Relaxed structures from a DFT study of CO2 adsorbed on bare Pt(111)

They can include metastable forms and reference structures, such as a clean host or a free molecule. Learned potentials proposed many of the starting structures, and made any amorphous part.

A slab (CO2Pt64), relaxed in r2SCAN+rVV10 with the first 32 atoms held:
67
Lattice="11.1024 0 0 -5.5512 9.615 0 0 0 24" pbc="T T F"
Pt 0 1.603 5
Pt 2.776 1.603 5
Pt 5.551 1.603 5
Pt 8.327 1.603 5
Pt -1.388 4.006 5
Pt 1.388 4.006 5
Pt 4.163 4.006 5
Pt 6.939 4.006 5
Pt -2.776 6.41 5
Pt 0 6.41 5
Pt 2.776 6.41 5
Pt 5.551 6.41 5
Pt -4.163 8.814 5
Pt -1.388 8.814 5
Pt 1.388 8.814 5
Pt 4.163 8.814 5
Pt 1.388 0.801 7.266
Pt 4.163 0.801 7.266
Pt 6.939 0.801 7.266
Pt 9.715 0.801 7.266
Pt 0 3.205 7.266
Pt 2.776 3.205 7.266
Pt 5.551 3.205 7.266
Pt 8.327 3.205 7.266
Pt -1.388 5.609 7.266
Pt 1.388 5.609 7.266
Pt 4.163 5.609 7.266
Pt 6.939 5.609 7.266
Pt -2.776 8.012 7.266
Pt 0 8.012 7.266
Pt 2.776 8.012 7.266
Pt 5.551 8.012 7.266
Pt 0 0 9.509
Pt 2.775 0 9.509
Pt 5.551 0 9.509
Pt 8.327 0 9.508
Pt -1.387 2.403 9.508
Pt 1.388 2.404 9.509
Pt 4.163 2.404 9.509
Pt 6.939 2.404 9.509
Pt -2.776 4.808 9.509
Pt 0 4.808 9.51
Pt 2.776 4.808 9.509
Pt 5.551 4.808 9.509
Pt -4.164 7.212 9.509
Pt -1.388 7.212 9.509
Pt 1.389 7.212 9.508
Pt 4.164 7.212 9.51
Pt 0.001 1.603 11.789
Pt 2.775 1.603 11.79
Pt 5.55 1.604 11.79
Pt 8.326 1.602 11.789
Pt -1.391 4.004 11.785
Pt 1.39 4.006 11.79
Pt 4.163 4.007 11.79
Pt 6.937 4.007 11.79
Pt -2.777 6.412 11.791
Pt 0.002 6.416 11.785
Pt 2.777 6.41 11.79
Pt 5.552 6.411 11.79
Pt -4.163 8.814 11.79
Pt -1.389 8.816 11.79
Pt 1.388 8.816 11.789
Pt 4.164 8.815 11.79
O -1.221 4.171 14.935
C -0.646 5.18 14.931
O -0.071 6.19 14.933

A slab (CO2Pt64), relaxed in rev-vdW-DF2 with the first 32 atoms held:
67
Lattice="11.1835 0 0 -5.5917 9.6852 0 0 0 24.1752" pbc="T T F"
Pt 0 1.615 5.037
Pt 2.796 1.615 5.037
Pt 5.591 1.615 5.037
Pt 8.388 1.615 5.037
Pt -1.398 4.035 5.037
Pt 1.398 4.035 5.037
Pt 4.193 4.035 5.037
Pt 6.99 4.035 5.037
Pt -2.796 6.457 5.037
Pt 0 6.457 5.037
Pt 2.796 6.457 5.037
Pt 5.592 6.457 5.037
Pt -4.193 8.878 5.037
Pt -1.398 8.878 5.037
Pt 1.398 8.878 5.037
Pt 4.193 8.878 5.037
Pt 1.398 0.807 7.319
Pt 4.193 0.807 7.319
Pt 6.99 0.807 7.319
Pt 9.786 0.807 7.319
Pt 0 3.228 7.319
Pt 2.796 3.228 7.319
Pt 5.592 3.228 7.319
Pt 8.388 3.228 7.319
Pt -1.398 5.65 7.319
Pt 1.398 5.65 7.319
Pt 4.193 5.65 7.319
Pt 6.99 5.65 7.319
Pt -2.796 8.07 7.319
Pt 0 8.07 7.319
Pt 2.796 8.07 7.319
Pt 5.592 8.07 7.319
Pt 0 0 9.579
Pt 2.795 0.001 9.578
Pt 5.591 0.001 9.577
Pt 8.389 0.001 9.577
Pt -1.397 2.422 9.578
Pt 1.398 2.421 9.579
Pt 4.194 2.422 9.578
Pt 6.99 2.422 9.578
Pt -2.796 4.843 9.579
Pt 0 4.842 9.578
Pt 2.796 4.843 9.579
Pt 5.592 4.843 9.579
Pt -4.194 7.264 9.579
Pt -1.398 7.264 9.578
Pt 1.398 7.264 9.579
Pt 4.194 7.264 9.579
Pt 0 1.615 11.873
Pt 2.796 1.615 11.873
Pt 5.591 1.616 11.872
Pt 8.388 1.616 11.872
Pt -1.398 4.036 11.872
Pt 1.398 4.036 11.873
Pt 4.194 4.036 11.873
Pt 6.989 4.036 11.873
Pt -2.796 6.457 11.873
Pt -0.001 6.456 11.87
Pt 2.797 6.457 11.874
Pt 5.592 6.457 11.873
Pt -4.193 8.879 11.873
Pt -1.399 8.88 11.872
Pt 1.399 8.882 11.867
Pt 4.194 8.879 11.873
O -0.002 6.879 15.224
C 0.575 7.897 15.215
O 1.153 8.914 15.208

A slab (CO2Pt64), relaxed in vdW-DF2 with the first 32 atoms held:
67
Lattice="11.6431 0 0 -5.8215 10.0832 0 0 0 25.1688" pbc="T T F"
Pt 0 1.681 5.244
Pt 2.911 1.681 5.244
Pt 5.821 1.681 5.244
Pt 8.732 1.681 5.244
Pt -1.456 4.201 5.244
Pt 1.456 4.201 5.244
Pt 4.366 4.201 5.244
Pt 7.277 4.201 5.244
Pt -2.911 6.722 5.244
Pt 0 6.722 5.244
Pt 2.911 6.722 5.244
Pt 5.821 6.722 5.244
Pt -4.366 9.243 5.244
Pt -1.456 9.243 5.244
Pt 1.456 9.243 5.244
Pt 4.366 9.243 5.244
Pt 1.456 0.84 7.62
Pt 4.366 0.84 7.62
Pt 7.277 0.84 7.62
Pt 10.188 0.84 7.62
Pt 0 3.361 7.62
Pt 2.911 3.361 7.62
Pt 5.821 3.361 7.62
Pt 8.732 3.361 7.62
Pt -1.456 5.882 7.62
Pt 1.456 5.882 7.62
Pt 4.366 5.882 7.62
Pt 7.277 5.882 7.62
Pt -2.911 8.402 7.62
Pt 0 8.402 7.62
Pt 2.911 8.402 7.62
Pt 5.821 8.402 7.62
Pt 0.001 0 9.972
Pt 2.91 0 9.971
Pt 5.821 0 9.97
Pt 8.734 0.001 9.969
Pt -1.455 2.521 9.971
Pt 1.456 2.52 9.972
Pt 4.366 2.521 9.972
Pt 7.277 2.521 9.971
Pt -2.911 5.042 9.972
Pt 0 5.04 9.969
Pt 2.911 5.041 9.971
Pt 5.821 5.042 9.971
Pt -4.367 7.562 9.972
Pt -1.456 7.563 9.971
Pt 1.456 7.562 9.971
Pt 4.367 7.562 9.972
Pt 0.001 1.68 12.37
Pt 2.911 1.68 12.371
Pt 5.821 1.681 12.371
Pt 8.733 1.681 12.37
Pt -1.456 4.2 12.37
Pt 1.456 4.201 12.37
Pt 4.366 4.201 12.371
Pt 7.276 4.202 12.37
Pt -2.912 6.722 12.371
Pt -0.003 6.718 12.363
Pt 2.912 6.721 12.371
Pt 5.822 6.722 12.371
Pt -4.365 9.243 12.371
Pt -1.456 9.243 12.371
Pt 1.457 9.247 12.362
Pt 4.367 9.242 12.37
O 0.16 6.984 15.819
C 0.755 7.993 15.821
O 1.35 9.003 15.82
